Relaxed surfaces of Al2GeTe (I-42d)

Miller indices refer to the conventional cell with roughly a = 6.0 Å, c = 12.1 Å. A slab's termination, or an adsorbate's site, needn't be the most stable one. Unless it was free, the lattice is the bulk crystal's, which may come from another functional.

A (110) slab with H2O added as an adsorbate (8 Al, 4 Ge, 2 H, 1 O and 4 Te atoms), relaxed in RPBE with the first 8 atoms held:
19
Lattice="7.4589 0 0 -2.4878 7.0318 0 0 0 21.0813" pbc="T T F"
Ge 2.652 3.524 5.633
Te 7.354 0.022 5.938
Al 0.55 2.585 6.57
Al 2.475 5.805 6.702
Al 3.49 2.58 7.843
Ge 3.557 0.096 8.26
Te 6.11 3.595 8.259
Al -1.333 6.407 8.302
Ge 7.305 0.107 10.341
Te 2.409 3.593 10.292
Al 2.411 6.42 10.273
Al -0.236 2.609 10.721
Al -1.241 5.804 11.906
Al 4.038 2.713 12.351
Te 3.641 0.009 12.663
Ge -1.1 3.524 12.932
H 1.733 3.176 13.605
O 2.69 3.377 13.764
H 2.716 4.348 13.893

A (110) slab (8 Al, 4 Ge and 4 Te atoms), relaxed in RPBE with the first 8 atoms held:
16
Lattice="7.4589 0 0 -2.4878 7.0318 0 0 0 21.0813" pbc="T T F"
Ge 2.652 3.524 5.633
Te 7.354 0.022 5.938
Al 0.55 2.585 6.57
Al 2.475 5.805 6.702
Al 3.49 2.58 7.843
Ge 3.557 0.096 8.26
Te 6.11 3.595 8.259
Al -1.333 6.407 8.302
Ge 7.289 0.101 10.32
Te 2.383 3.596 10.319
Al 2.401 6.407 10.276
Al -0.239 2.586 10.739
Al -1.25 5.813 11.88
Al 4.292 2.593 12.007
Te 3.629 0.032 12.639
Ge -1.069 3.535 12.951
